Relaxed structures: Cmce BaSiN2(010) on Fm-3m BaO(100)

2 cells of BaSiN2(010) on 6 of BaO(100), with [001] along [011]; the film is strained by +4.5% and +3.0% in the plane and −2.5% along its normal. The learned potential PET-MAD placed the film on the substrate, for up to three pairs of terminations. DFT then relaxed up to 6 Å on each side of the interface, with the rest of the substrate held and the rest of the film rigid, and the same atoms of each slab alone.

The interface (74 Ba, 64 N, 42 O and 32 Si atoms), relaxed in r2SCAN+rVV10:
212
Lattice="7.8013 0 0 0 11.702 0 0 0 53.76" pbc="T T F"
Ba -0.001 3.9 7.287
Ba 3.9 3.9 7.287
Ba -0.001 7.8 7.287
Ba 3.9 7.8 7.287
Ba -0.001 11.701 7.287
Ba 3.9 11.701 7.287
O 1.946 1.942 7.425
O 5.846 1.942 7.425
O 1.946 5.843 7.425
O 5.846 5.843 7.425
O 1.946 9.743 7.425
O 5.846 9.743 7.425
O 3.893 0.004 9.959
O 7.794 0.004 9.959
Ba 1.953 1.954 10.017
Ba 5.854 1.954 10.017
O 3.893 3.905 9.959
O 7.794 3.905 9.959
Ba 1.953 5.855 10.017
Ba 5.854 5.855 10.017
O 3.893 7.806 9.959
O 7.794 7.806 9.959
Ba 1.953 9.755 10.017
Ba 5.854 9.755 10.017
Ba 0 0 12.797
Ba 3.901 0 12.797
O 1.95 1.95 12.797
O 5.851 1.95 12.797
Ba 0 3.901 12.797
Ba 3.901 3.901 12.797
O 1.95 5.851 12.797
O 5.851 5.851 12.797
Ba 0 7.801 12.797
Ba 3.901 7.801 12.797
O 1.95 9.752 12.797
O 5.851 9.752 12.797
O 0 0 15.555
O 3.901 0 15.555
Ba 1.95 1.95 15.555
Ba 5.851 1.95 15.555
O 0 3.901 15.555
O 3.901 3.901 15.555
Ba 1.95 5.851 15.555
Ba 5.851 5.851 15.555
O 0 7.801 15.555
O 3.901 7.801 15.555
Ba 1.95 9.752 15.555
Ba 5.851 9.752 15.555
Ba 0 0 18.313
Ba 3.901 0 18.313
O 1.95 1.95 18.313
O 5.851 1.95 18.313
Ba 0 3.901 18.313
Ba 3.901 3.901 18.313
O 1.95 5.851 18.313
O 5.851 5.851 18.313
Ba 0 7.801 18.313
Ba 3.901 7.801 18.313
O 1.95 9.752 18.313
O 5.851 9.752 18.313
O 4.001 3.881 21.043
Ba 1.863 5.832 21.044
O 3.849 0.006 21.114
O 0.11 0.055 21.079
Ba 5.94 1.888 21.089
Ba 1.951 1.998 21.105
Ba 5.859 5.901 21.091
O 7.784 7.82 21.093
Ba 1.873 9.738 21.091
Ba 5.857 9.74 21.061
O 7.701 3.915 21.188
O 3.842 7.783 21.166
O 6.044 10.039 23.54
Ba 4.101 3.812 23.609
O 2.077 5.566 23.559
Ba 3.933 11.568 23.663
O 5.813 1.701 23.846
O 2.024 2.233 23.782
Ba 3.603 7.561 23.776
O 5.794 6.042 23.887
O 1.969 9.67 23.894
Ba 0.165 0.151 24.011
Ba 0.038 4.057 23.967
Ba 7.548 8.102 24.072
Ba 5.518 0.823 26.477
Ba 2.391 3.401 26.467
Ba 5.472 6.354 26.518
Ba 2.437 9.496 26.519
N 2.586 0.611 26.958
N 5.339 3.58 26.953
N 2.63 6.541 26.952
N 5.285 9.385 26.961
N 0.047 7.95 27.124
N 0.066 2.102 27.209
N 0.108 4.998 27.151
N 0.019 10.899 27.152
Si 0.964 6.497 27.547
Si 0.931 0.621 27.607
Si 6.996 3.576 27.606
Si 6.948 9.412 27.558
Si 3.112 0.62 28.658
Si 4.806 3.582 28.653
Si 3.108 6.512 28.659
Si 4.806 9.404 28.666
N 3.955 2.106 29.073
N 3.958 5.037 29.117
N 3.963 10.876 29.143
N 3.955 7.957 29.182
N 1.454 0.624 29.316
N 6.463 3.581 29.312
N 1.443 6.495 29.288
N 6.474 9.415 29.298
Ba 6.434 0.622 29.937
Ba 1.484 3.588 29.937
Ba 6.441 6.522 29.937
Ba 1.48 9.4 29.943
Ba 2.524 0.636 31.887
Ba 5.4 3.581 31.888
Ba 2.524 6.487 31.887
Ba 5.4 9.432 31.888
N 5.355 0.64 32.489
N 2.566 3.576 32.491
N 5.355 6.491 32.489
N 2.566 9.427 32.491
N 0.059 2.111 32.713
N 0.06 5.035 32.711
N 0.059 7.962 32.713
N 0.06 10.886 32.711
Si 7.009 0.648 33.163
Si 0.913 3.573 33.166
Si 7.009 6.499 33.163
Si 0.913 9.424 33.166
Si 4.813 0.646 34.189
Si 3.109 3.573 34.189
Si 4.813 6.497 34.189
Si 3.109 9.424 34.189
N 3.96 2.109 34.642
N 3.962 5.034 34.643
N 3.96 7.96 34.642
N 3.962 10.885 34.643
N 6.467 0.651 34.862
N 1.456 3.569 34.864
N 6.467 6.502 34.862
N 1.456 9.42 34.864
Ba 1.496 0.662 35.466
Ba 6.423 3.562 35.465
Ba 1.496 6.513 35.466
Ba 6.423 9.413 35.465
Ba 5.4 0.655 37.431
Ba 2.524 3.562 37.43
Ba 5.4 6.507 37.431
Ba 2.524 9.413 37.43
N 2.566 0.65 38.034
N 5.355 3.565 38.032
N 2.566 6.502 38.034
N 5.355 9.416 38.032
N 0.06 2.11 38.254
N 0.059 5.036 38.255
N 0.06 7.961 38.254
N 0.059 10.887 38.255
Si 0.913 0.648 38.709
Si 7.009 3.573 38.706
Si 0.913 6.499 38.709
Si 7.009 9.424 38.706
Si 3.109 0.648 39.732
Si 4.813 3.572 39.732
Si 3.109 6.499 39.732
Si 4.813 9.423 39.732
N 3.962 2.108 40.186
N 3.96 5.034 40.185
N 3.962 7.96 40.186
N 3.96 10.885 40.185
N 1.456 0.643 40.407
N 6.467 3.577 40.405
N 1.456 6.494 40.407
N 6.467 9.428 40.405
Ba 6.423 0.636 41.007
Ba 1.496 3.587 41.009
Ba 6.423 6.487 41.007
Ba 1.496 9.438 41.009
Ba 2.559 0.654 42.962
Ba 5.374 3.57 42.962
Ba 2.559 6.505 42.962
Ba 5.374 9.421 42.962
N 5.372 0.653 43.583
N 2.56 3.579 43.584
N 5.372 6.504 43.583
N 2.56 9.43 43.584
N 0.07 2.11 43.79
N 0.059 5.034 43.787
N 0.07 7.961 43.79
N 0.059 10.885 43.787
Si 7.023 0.65 44.244
Si 0.91 3.576 44.245
Si 7.023 6.501 44.244
Si 0.91 9.427 44.245
Si 4.857 0.65 45.311
Si 3.076 3.577 45.311
Si 4.857 6.501 45.311
Si 3.076 9.428 45.311
N 3.964 2.111 45.689
N 3.969 5.037 45.692
N 3.964 7.962 45.689
N 3.969 10.888 45.692
N 6.518 0.651 45.944
N 1.415 3.578 45.946
N 6.518 6.502 45.944
N 1.415 9.429 45.946
Ba 1.64 0.648 46.476
Ba 6.296 3.576 46.471
Ba 1.64 6.499 46.476
Ba 6.296 9.427 46.471

The strained slab of Cmce BaSiN2(010) alone (32 Ba, 64 N and 32 Si atoms), relaxed in r2SCAN+rVV10:
128
Lattice="7.8013 0 0 0 11.702 0 0 0 33.6" pbc="T T F"
Ba 5.514 0.675 6.829
Ba 2.401 3.6 6.828
Ba 5.514 6.525 6.828
Ba 2.401 9.451 6.828
N 2.6 0.662 7.299
N 5.314 3.59 7.299
N 2.6 6.513 7.299
N 5.314 9.44 7.299
N 0.061 2.134 7.57
N 0.052 5.06 7.569
N 0.061 7.985 7.571
N 0.052 10.911 7.569
Si 0.942 0.668 7.939
Si 6.972 3.595 7.939
Si 0.943 6.52 7.939
Si 6.972 9.446 7.939
Si 3.109 0.659 9.002
Si 4.805 3.585 9.002
Si 3.109 6.51 9.002
Si 4.805 9.436 9.002
N 3.967 2.115 9.452
N 3.947 5.041 9.455
N 3.967 7.967 9.452
N 3.947 10.892 9.455
N 1.464 0.667 9.666
N 6.451 3.592 9.665
N 1.464 6.517 9.666
N 6.45 9.443 9.666
Ba 6.453 0.658 10.293
Ba 1.46 3.576 10.294
Ba 6.453 6.509 10.293
Ba 1.46 9.426 10.294
Ba 2.518 0.64 12.241
Ba 5.394 3.585 12.241
Ba 2.518 6.491 12.241
Ba 5.394 9.436 12.241
N 5.35 0.644 12.843
N 2.561 3.58 12.844
N 5.35 6.495 12.843
N 2.561 9.431 12.844
N 0.054 2.115 13.066
N 0.055 5.039 13.065
N 0.054 7.966 13.066
N 0.055 10.89 13.065
Si 7.003 0.651 13.517
Si 0.907 3.577 13.519
Si 7.003 6.503 13.517
Si 0.907 9.428 13.519
Si 4.808 0.65 14.543
Si 3.103 3.577 14.543
Si 4.808 6.501 14.543
Si 3.103 9.428 14.543
N 3.954 2.112 14.995
N 3.957 5.038 14.996
N 3.954 7.964 14.995
N 3.957 10.889 14.996
N 6.462 0.655 15.216
N 1.451 3.573 15.218
N 6.462 6.506 15.216
N 1.451 9.424 15.218
Ba 1.491 0.665 15.82
Ba 6.418 3.566 15.818
Ba 1.491 6.516 15.82
Ba 6.418 9.416 15.818
Ba 5.394 0.659 17.784
Ba 2.518 3.565 17.784
Ba 5.394 6.51 17.784
Ba 2.518 9.416 17.784
N 2.561 0.654 18.387
N 5.35 3.569 18.386
N 2.561 6.505 18.387
N 5.35 9.42 18.386
N 0.055 2.114 18.608
N 0.054 5.04 18.609
N 0.055 7.965 18.608
N 0.054 10.891 18.609
Si 0.907 0.651 19.062
Si 7.003 3.577 19.06
Si 0.907 6.503 19.062
Si 7.003 9.428 19.06
Si 3.103 0.652 20.085
Si 4.808 3.576 20.086
Si 3.103 6.503 20.085
Si 4.808 9.427 20.086
N 3.957 2.112 20.539
N 3.954 5.038 20.538
N 3.957 7.963 20.539
N 3.954 10.889 20.538
N 1.451 0.647 20.761
N 6.462 3.58 20.759
N 1.451 6.498 20.761
N 6.462 9.432 20.759
Ba 6.418 0.64 21.361
Ba 1.491 3.591 21.363
Ba 6.418 6.491 21.361
Ba 1.491 9.442 21.363
Ba 2.554 0.658 23.315
Ba 5.369 3.574 23.316
Ba 2.554 6.509 23.315
Ba 5.369 9.425 23.316
N 5.367 0.657 23.937
N 2.555 3.583 23.938
N 5.367 6.508 23.937
N 2.555 9.434 23.938
N 0.065 2.114 24.144
N 0.053 5.038 24.14
N 0.065 7.965 24.144
N 0.053 10.889 24.14
Si 7.018 0.654 24.597
Si 0.905 3.58 24.599
Si 7.018 6.505 24.597
Si 0.905 9.431 24.599
Si 4.852 0.654 25.665
Si 3.071 3.581 25.665
Si 4.852 6.505 25.665
Si 3.071 9.432 25.665
N 3.958 2.115 26.042
N 3.964 5.04 26.046
N 3.958 7.966 26.042
N 3.964 10.892 26.046
N 6.513 0.655 26.298
N 1.409 3.582 26.299
N 6.513 6.506 26.298
N 1.409 9.433 26.299
Ba 1.635 0.652 26.829
Ba 6.291 3.58 26.824
Ba 1.635 6.503 26.829
Ba 6.291 9.431 26.824
